Relaxed structures: amorphous Ti48Ta25Ge20Nb7 oxide

A learned potential made each cell by melting and quenching, and DFT then relaxed it at 0 K.

A cell of the glass, with its volume free (Ge6Nb2O67Ta8Ti15), relaxed in r2SCAN+rVV10:
98
Lattice="10.6555 0 0 0 10.6555 0 0 0 10.6555" pbc="T T T"
O 10.45 7.54 0.075
O 9.084 10.223 0.321
O 1.2 5.005 0.395
O 5.428 6.124 0.669
O 6.601 9.009 0.849
O 5.09 2.94 0.886
Ta 0.656 3.183 0.949
O 0.196 1.242 1.15
O 9.401 4.103 1.087
O 8.072 6.334 1.13
O 1.493 9.163 1.143
Ti 3.561 9.866 1.119
O 4.684 0.59 1.168
O 2.436 2.804 1.214
Nb 1.16 6.677 1.227
O 7.23 1.184 1.446
Ti 7.93 10.066 1.631
Ta 6.618 7.315 1.747
Ti 5.542 4.483 1.764
Ti 3.839 1.972 2.145
O 2.572 0.439 2.244
Ti 0.784 10.471 2.331
O 4.249 8.665 2.366
O 7.107 3.749 2.476
O 10.382 6.846 2.568
O 2.175 6.717 2.847
O 4.228 4.17 2.887
O 7.793 8.302 2.921
O 9.74 9.967 2.874
O 0.387 3.644 2.977
Ti 8.978 4.017 3.031
Ti 7.064 1.825 3.22
O 6.119 6.175 3.218
O 7.378 0.048 3.596
O 5.256 1.996 3.555
O 8.738 2.415 3.773
O 1.601 9.078 3.797
Ge 0.736 7.435 3.897
Ge 3.42 8.855 3.929
O 2.905 2.256 3.964
O 8.504 5.229 4.224
O 0.634 1.151 4.269
Ge 1.304 2.981 4.405
Ta 8.531 9.298 4.413
O 3.984 10.364 4.602
Ti 4.319 3.396 4.705
Ti 6.758 5.348 4.876
O 9.934 8.051 4.875
O 3.834 7.609 5.026
O 2.467 4.284 5.069
O 6.557 3.489 5.263
O 4.777 5.142 5.28
O 1.283 6.785 5.469
Ti 3.137 6.008 5.593
O 7.247 8.846 5.724
O 9.183 10.594 5.753
O 0.264 2.983 5.895
Nb 0.326 0.753 6.129
Ti 3.873 0.527 6.192
O 4.605 2.264 6.282
O 7.187 6.163 6.4
O 2.177 0.959 6.525
O 0.684 9.526 6.591
O 6.848 0.84 6.711
Ti 0.194 7.844 6.742
O 9.888 5.403 6.806
Ta 6.527 2.74 7.139
O 4.194 9.809 7.304
Ta 7.71 9.928 7.288
O 8.289 3.253 7.443
O 3.132 6.109 7.354
O 9.085 7.97 7.474
Ti 8.503 6.231 7.668
O 10.427 1.644 7.778
Ta 10.321 3.686 7.769
O 5.741 4.381 7.894
O 1.318 4.431 8.226
O 1.067 7.485 8.343
O 9.017 10.457 8.459
O 4.961 7.28 8.669
Ge 4.833 9.028 8.708
O 6.525 9.454 8.666
O 5.948 1.948 8.898
Ti 2.307 5.799 8.926
O 9.459 4.983 9.124
Ta 5.496 5.601 9.289
O 7.415 6.281 9.271
O 0.809 10.211 9.471
O 3.728 4.978 9.699
Ta 9.981 0.847 9.761
O 0.184 2.736 9.787
Ge 1.007 8.532 9.889
O 8.401 1.939 10.006
O 3.783 9.466 9.999
O 6.854 4.172 10.418
O 2.35 7.272 10.374
Ti 6.661 2.232 10.483
Ge 8.408 5.108 10.532

A cell of the glass, with its volume free (Ge7Nb2O69Ta8Ti15), relaxed in r2SCAN+rVV10:
101
Lattice="10.9214 0 0 0 10.9214 0 0 0 10.9214" pbc="T T T"
O 7.425 0.161 0.331
Ti 9.163 3.815 0.5
O 3.836 5.01 0.544
O 2.542 9.973 0.467
O 7.31 3.317 0.651
Ta 5.605 4.077 0.833
Ti 1.836 7.764 1.042
O 8.63 5.677 1.075
O 0.485 0.49 1.26
O 1.841 3.542 1.419
Ta 7.225 9.457 1.368
O 5.378 9.822 1.464
O 1.04 6.223 1.719
O 3.438 7.652 1.916
O 3.116 1.253 1.997
O 9.729 3.258 2.061
O 6.86 7.672 2.134
O 1.021 8.996 2.306
O 4.73 3.371 2.51
Ta 1.725 0.022 2.622
O 6.625 4.933 2.601
Nb 2.811 2.912 2.847
Ta 8.103 6.387 2.829
O 9.414 7.892 2.767
Ti 4.47 8.9 2.816
O 7.978 10.306 2.848
Ti 0.778 5.639 3.438
O 3.227 9.98 3.404
O 6.458 1.789 3.529
O 9.855 5.332 3.547
O 1.496 1.689 3.727
Ge 6.246 3.592 3.781
Ti 9.463 3.43 3.928
O 2.06 4.457 3.856
Ta 10.742 8.642 3.873
Ge 7.793 0.751 3.984
O 9.375 1.479 4.004
O 0.434 10.52 4.143
O 5.527 8.883 4.288
O 0.901 7.189 4.377
O 7.842 3.709 4.609
O 7.727 6.564 4.716
O 5.182 4.414 4.923
Ti 0.219 1.422 5.244
O 3.757 2.156 5.175
O 10.776 3.207 5.155
O 9.707 8.835 5.397
O 7.543 10.815 5.489
Ti 5.893 9.576 5.919
Ge 4.354 3.531 6.165
O 2.571 10.083 6.159
Ge 3.319 0.79 6.338
O 5.018 0.17 6.377
O 10.074 0.533 6.471
O 1.582 1.518 6.528
Ta 7.81 6.697 6.649
O 7.433 8.632 6.608
O 2.877 4.309 6.716
O 2.4 7.28 6.661
Ta 8.967 10.007 6.8
O 4.897 8.432 6.94
O 6.718 5.265 7.045
O 9.491 6.049 7.069
Ge 3.196 8.763 7.133
O 8.859 3.527 7.326
O 5.509 3.046 7.418
Ge 2.562 5.802 7.585
O 3.503 1.64 7.971
Ti 7.335 3.776 8.025
O 9.959 8.889 8.01
O 0.199 3.208 8.103
O 0.971 5.685 8.286
O 8.025 10.755 8.291
Ti 1.683 2.221 8.46
Nb 10.203 4.791 8.478
O 4.012 5.95 8.578
O 7.368 7.11 8.638
O 2.938 9.27 8.795
Ti 5.15 1.823 9.003
O 7.042 2.103 9.04
O 1.337 0.78 9.45
O 8.315 4.7 9.453
O 5.061 0.126 9.615
O 2.3 3.584 9.609
O 9.738 6.719 9.694
Ti 9.849 8.508 9.753
Ta 8.405 0.866 9.853
O 9.919 10.555 10.126
Ti 7.84 6.522 10.195
Ti 3.985 9.716 10.198
O 9.474 2.314 10.281
Ti 4.264 6.437 10.285
O 4.881 8.159 10.388
O 4.912 2.837 10.46
O 10.827 4.542 10.485
O 2.33 6.653 10.49
O 0.573 8.737 10.61
O 6.095 5.698 10.737
Ge 0.784 10.572 10.67
Ti 1.769 4.713 10.892
O 8.203 8.447 10.875

A cell of the glass, with its volume free (Ge6Nb2O67Ta8Ti15), relaxed in r2SCAN+rVV10:
98
Lattice="10.8353 0 0 0 10.8353 0 0 0 10.8353" pbc="T T T"
O 10.478 5.851 0.376
O 10.424 0.554 0.668
O 2.736 7.012 0.786
Ta 10.067 9.592 1.041
O 6.562 0.893 1.226
O 3.036 3.898 1.248
O 0.949 9.1 1.247
O 0.06 3.119 1.365
O 7.91 2.915 1.455
O 3.849 9.566 1.467
O 6.269 7.728 1.637
O 8.209 5.677 1.998
Ge 9.988 6.296 2.009
Ti 5.072 10.829 1.99
O 5.146 5.331 2.059
Ti 3.41 5.831 2.093
O 9.339 8.034 2.107
O 4.015 1.423 2.169
Ti 2.529 8.572 2.196
O 8.625 10.413 2.449
Ti 7.889 1.539 2.644
Ta 6.697 6.204 2.856
O 0.745 6.927 2.868
Ta 3.14 2.887 2.976
Ti 10.779 3.078 3.183
O 10.279 4.94 3.18
O 3.507 7.281 3.198
O 1.536 2.089 3.345
O 2.425 4.803 3.386
O 9.51 1.897 3.468
O 1.964 9.576 3.619
O 5.652 10.44 3.606
Ta 8.47 9.123 3.895
O 7.417 7.599 4.01
O 7.008 2.153 4.113
Ti 0.988 5.753 4.261
O 4.144 3.025 4.513
O 6.483 5.183 4.467
O 10.161 8.941 4.622
O 0.557 3.874 4.995
Ge 0.916 9.614 4.98
O 7.57 10.083 5.192
O 0.586 0.398 5.506
O 2.178 6.511 5.471
O 3.98 9.502 5.502
Ta 5.613 10.377 5.646
Ge 7.475 2.806 5.674
O 5.166 7.16 5.743
O 8.707 4.058 5.807
O 10.607 6.194 5.783
Ti 3.505 7.756 5.915
O 5.116 1.207 6.198
Ti 5.848 5.5 6.174
O 1.585 8.724 6.311
O 2.294 2.459 6.359
Nb 4.111 2.972 6.536
O 6.15 3.522 6.543
Nb 10.443 4.304 6.535
O 4.135 4.837 6.589
O 8.137 1.578 6.721
Ti 1.162 1.201 6.993
Ti 0.97 7.042 7.127
O 10.562 2.504 7.331
O 5.96 9.685 7.413
O 6.959 5.977 7.549
O 10.238 8.052 7.533
O 0.981 5.121 7.658
O 3.109 7.357 7.7
O 2.507 0.276 7.832
O 10.721 0.175 8.319
Ti 9.067 1.335 8.256
O 8.39 10.305 8.277
O 3.855 2.79 8.463
O 9.493 5.131 8.532
Ge 9.892 9.42 8.495
Ge 7.817 5.513 8.968
Ti 6.459 10.445 8.975
O 1.136 6.957 9.215
O 7.225 1.366 9.286
Ti 3.021 0.084 9.522
O 4.806 0.169 9.64
Ti 0.26 5.361 9.586
O 9.579 2.345 9.733
O 3.384 5.276 9.705
Ta 3.109 7.318 9.655
O 7.198 4.103 9.781
O 2.64 9.161 9.813
O 1.19 3.775 9.909
O 4.987 7.48 9.871
Ta 3.209 3.488 10.126
O 7.788 6.802 10.14
O 9.796 8.924 10.171
O 2.165 1.554 10.408
O 6.914 9.415 10.385
Ti 0.248 2.134 10.756
Ta 6.8 2.54 10.753
O 5.005 2.898 10.823
Ge 6.467 7.772 10.753

A cell of the glass, with its volume free (Ge6Nb3O67Ta7Ti15), relaxed in r2SCAN+rVV10:
98
Lattice="10.8701 0 0 0 10.8701 0 0 0 10.8701" pbc="T T T"
Ta 6.778 1.156 0.161
O 5.595 4.745 0.246
O 8.93 4.981 0.338
O 7.102 10.151 0.262
O 7.485 3.042 0.357
Ti 8.703 9.284 0.484
O 9.823 7.713 0.643
O 1.719 1.073 0.721
O 9.916 10.648 0.793
Ti 3.904 4.352 0.921
O 7.143 6.888 0.906
O 2.47 9.207 0.86
O 10.359 2.527 0.962
O 3.366 6.075 1.037
Nb 7.21 4.99 1.175
O 1.873 3.771 1.405
Ti 3.595 7.815 1.499
O 0.351 6.071 1.657
O 5.721 1.1 1.783
Ge 9.859 1.174 1.928
Ti 1.615 10.488 2.006
O 5.245 8.481 2.115
O 8.169 1.182 2.289
O 8.325 8.755 2.299
O 4.51 3.654 2.514
Ge 0.817 4.599 2.542
O 0.458 9.095 2.505
Nb 6.752 7.625 2.653
Ta 10.172 7.653 2.727
O 7.602 3.881 2.837
O 6.026 5.787 2.845
O 8.68 6.244 2.982
O 0.243 0.805 3.114
O 10.19 3.822 3.114
O 2.926 7.745 3.166
Ge 6.665 0.882 3.259
O 2.688 10.419 3.328
Ta 5.775 3.991 3.859
Ge 8.913 4.758 3.942
O 1.8 4.615 3.995
O 0.389 6.789 4.035
O 6.773 10.243 4.074
O 6.201 2.187 4.332
O 9.451 8.454 4.432
Ti 2.404 8.846 4.582
O 6.865 7.681 4.66
Ge 0.094 0.35 4.912
O 9.226 0.25 5.031
O 7.373 4.847 5.065
Ti 8.243 9.54 5.094
O 0.941 9.745 5.235
O 4.81 4.661 5.275
O 9.965 5.044 5.425
Ta 1.054 5.669 5.43
O 3.751 9.418 5.601
O 0.973 1.611 5.719
Ge 6.999 6.418 5.86
O 1.995 7.297 5.951
O 2.438 4.614 6.498
O 5.626 6.456 6.938
O 8.39 6.479 6.909
O 7.964 9.07 6.851
O 4.137 1.042 7.109
Nb 4.123 4.955 7.106
O 10.604 3.502 7.265
O 0.465 5.889 7.342
Ti 3.862 10.106 7.269
Ti 0.591 2.026 7.477
Ti 9.618 5.098 7.543
O 10.323 0.492 7.572
O 10.494 8.416 7.574
Ti 1.124 7.602 7.835
O 5.321 9.225 7.831
O 4.694 3.488 8.006
O 2.598 8.841 8.036
Ti 8.67 8.049 8.163
O 3.848 6.209 8.518
O 8.58 3.958 8.624
Ti 3.996 1.862 8.713
O 2.093 2.241 8.669
Ta 5.215 7.623 8.8
O 9.559 6.382 9.045
O 7.026 7.494 9.118
Ti 10.085 0.114 9.274
O 3.46 10.863 9.282
O 10.755 1.983 9.495
O 9.005 9.396 9.482
O 5.54 1.46 9.739
O 1.137 7.221 9.71
O 0.817 10.173 9.665
Ti 2.476 9.5 9.842
O 8.503 1.289 9.961
Ta 9.204 3.218 10.22
O 0.217 4.318 10.186
O 4.273 8.22 10.303
O 3.362 3.139 10.466
Ti 10.669 6.253 10.543
Ta 1.439 2.666 10.651

A cell of the glass, with its volume free (Ge6Nb2O67Ta8Ti15), relaxed in r2SCAN+rVV10:
98
Lattice="10.7196 0 0 0 10.7196 0 0 0 10.7196" pbc="T T T"
O 0.415 5.045 0.037
Ta 4.022 5.917 0.235
Ti 1.542 0.748 0.457
O 8.1 4.23 0.485
O 8.72 0.67 0.612
O 0.463 8.066 0.643
Ti 4.763 0.851 0.659
O 1.264 2.582 0.664
O 5.87 2.294 0.768
Ge 6.149 8.586 0.82
O 2.663 9.98 0.786
Ti 9.628 5.165 1.011
Ti 2.217 8.264 1.136
Ti 6.318 4.029 1.158
O 7.633 8 1.471
O 5.669 10.139 1.494
O 4.361 4.522 1.648
O 2.666 6.234 1.672
O 4.991 7.541 1.726
O 0.599 0.506 2.064
Nb 9.513 0.447 2.285
O 3.816 1.348 2.25
O 9.336 6.469 2.426
O 9.96 4.08 2.498
O 6.734 4.699 2.825
O 2.775 8.647 2.946
Ge 3.376 5.118 3.042
O 9.221 9.482 2.968
Ti 8.182 7.971 3.197
O 8.857 1.628 3.538
Ta 4.52 8.392 3.492
Ti 4.415 1.546 3.878
O 1.961 4.567 3.894
Nb 9.352 5.157 3.91
O 4.175 6.443 3.943
O 6.576 8.616 3.884
O 6.257 2.164 3.992
O 4.412 3.744 4.03
O 4.859 10.39 4.229
Ta 6.141 4.229 4.62
O 8.08 6.533 4.569
O 8.217 3.843 4.702
O 2.951 1.586 4.969
O 0.263 0.353 5.051
O 10.695 5.692 5.061
Ta 7.856 1.81 5.221
O 9.973 8.348 5.299
O 8.19 10.52 5.304
O 4.57 8.271 5.444
O 5.892 5.785 5.72
Ge 1.496 1.314 5.839
Ta 1.749 4.68 5.833
O 2.171 6.712 5.774
Ta 6.003 9.769 5.815
Ge 9.803 9.998 5.839
O 0.799 2.945 6.072
Ti 4.034 6.54 6.149
O 6.336 0.888 6.237
O 6.591 3.243 6.287
O 3.507 4.689 6.392
O 9.054 2.161 6.596
Ti 7.511 6.752 6.558
Ta 0.298 7.198 6.635
O 1.28 8.914 6.636
O 7.098 8.49 6.668
O 9.209 6.774 7.105
O 0.76 5.397 7.335
O 1.937 0.696 7.434
O 4.858 9.868 7.36
O 9.939 10.345 7.601
Ti 10.21 3.171 7.845
O 4.227 7.187 7.817
O 4.562 2.065 7.922
Ti 6.35 2.217 7.869
O 6.884 6.128 8.142
Ti 1.115 9.75 8.202
O 9.095 4.463 8.331
Ti 3.638 0.721 8.632
O 1.22 3.199 8.585
O 0.338 7.901 8.613
O 7.364 0.767 8.682
Ti 4.472 8.689 8.833
O 2.796 9.586 8.88
O 6.71 3.496 9.037
O 9.711 2.062 9.166
Ti 7.681 5.052 9.314
Ta 9 0.326 9.402
O 4.937 10.633 9.738
O 8.896 9.154 9.843
O 5.923 8.209 9.867
O 0.466 10.716 9.882
O 3.054 4.688 9.964
Ge 9.988 7.821 10.056
O 3.155 1.474 10.231
Ge 1.518 3.802 10.171
O 8.963 6.424 10.303
O 3.315 7.624 10.381
O 5.875 5.426 10.65

A cell of the glass, with its volume free (Ge7Nb2O69Ta8Ti15), relaxed in r2SCAN+rVV10:
101
Lattice="10.879 0 0 0 10.879 0 0 0 10.879" pbc="T T T"
O 9.186 6.103 0.224
O 0.818 4.209 0.315
O 6.588 7.443 0.447
O 1.971 10.006 0.393
O 5.179 3.791 0.542
O 2.7 5.951 0.506
O 7.832 0.3 0.754
O 4.909 9.614 0.968
Ta 8.929 1.794 1.064
Ti 3.396 10.785 1.199
O 8.044 3.376 1.383
O 5.25 1.164 1.526
Ta 1.31 2.851 1.538
Ti 8.181 6.801 1.565
O 10.743 1.578 1.664
O 2.849 1.668 1.773
Ti 4.587 2.891 1.918
O 9.472 8.025 1.915
Ti 5.494 8.171 1.93
O 2.967 4.043 2.188
O 4.481 6.714 2.205
O 1.151 6.949 2.208
Ta 2.754 5.998 2.475
O 8.018 5.449 2.816
O 7.102 7.876 2.814
O 0.456 3.82 2.91
O 3.019 10.077 2.88
Ge 10.755 7.781 3.041
O 8.363 1.744 3.115
O 5.833 3.448 3.108
Ti 7.599 3.743 3.238
O 0.377 9.312 3.678
O 5.224 8.986 3.779
O 2.977 7.52 4.059
O 8.193 9.814 4.208
O 2.138 5.252 4.317
O 10.252 6.731 4.336
Ge 8.593 0.627 4.425
Ta 3.467 9.469 4.571
Ti 0.731 3.837 4.704
Ta 6.95 8.408 4.706
O 9.749 3.234 4.927
O 1.79 2.429 5.024
O 10.187 0.629 5.139
O 5.945 6.712 5.079
O 7.159 3.998 5.216
O 4.281 0.137 5.258
Ge 0.214 10.012 5.284
O 7.251 1.077 5.504
Ge 2.715 6.531 5.542
O 1.91 10.412 5.526
O 4.455 2.676 5.826
O 8.226 7.368 5.786
Ti 3.093 1.437 5.888
O 0.185 4.883 6.234
O 6.262 9.362 6.231
Nb 10.283 6.681 6.254
O 1.244 7.176 6.252
O 3.575 8.154 6.373
O 10.293 8.966 6.43
Ta 6.26 2.775 6.496
O 3.696 5.444 6.506
Ta 6.886 5.916 6.486
Ti 9.449 3.551 6.665
Ge 6.889 10.815 6.934
O 8.756 5.359 7.064
O 8.024 2.731 7.398
O 5.961 4.42 7.438
O 5.815 1.129 7.546
O 2.673 1.316 7.648
O 10.748 2.624 7.65
O 8.386 10.43 7.697
O 6.417 7.02 7.862
O 10.135 7.258 8.103
Ge 3.178 8.076 8.102
Ti 3.711 4.837 8.238
Ti 9.437 9.064 8.28
O 1.996 9.289 8.495
O 2.533 6.464 8.615
O 4.483 3.101 8.791
O 2.153 3.96 8.933
Ti 3.108 1.959 9.245
O 10.576 4.999 9.171
O 4.501 8.259 9.2
Ti 8.975 6.077 9.349
O 8.232 7.972 9.285
Ta 0.234 3.156 9.388
O 7.545 4.941 9.541
O 4.858 5.488 9.462
Ti 6.279 8.064 9.525
O 6.434 9.917 9.539
O 10.45 9.891 9.533
Ti 5.981 4.038 9.768
O 6.592 2.083 9.98
Ge 1.102 9.186 10.009
Ti 1.472 5.872 10.131
O 4.056 0.719 10.217
O 9.62 2.358 10.237
O 1.513 1.954 10.335
O 0.767 7.511 10.403
Nb 6.094 0.514 10.709
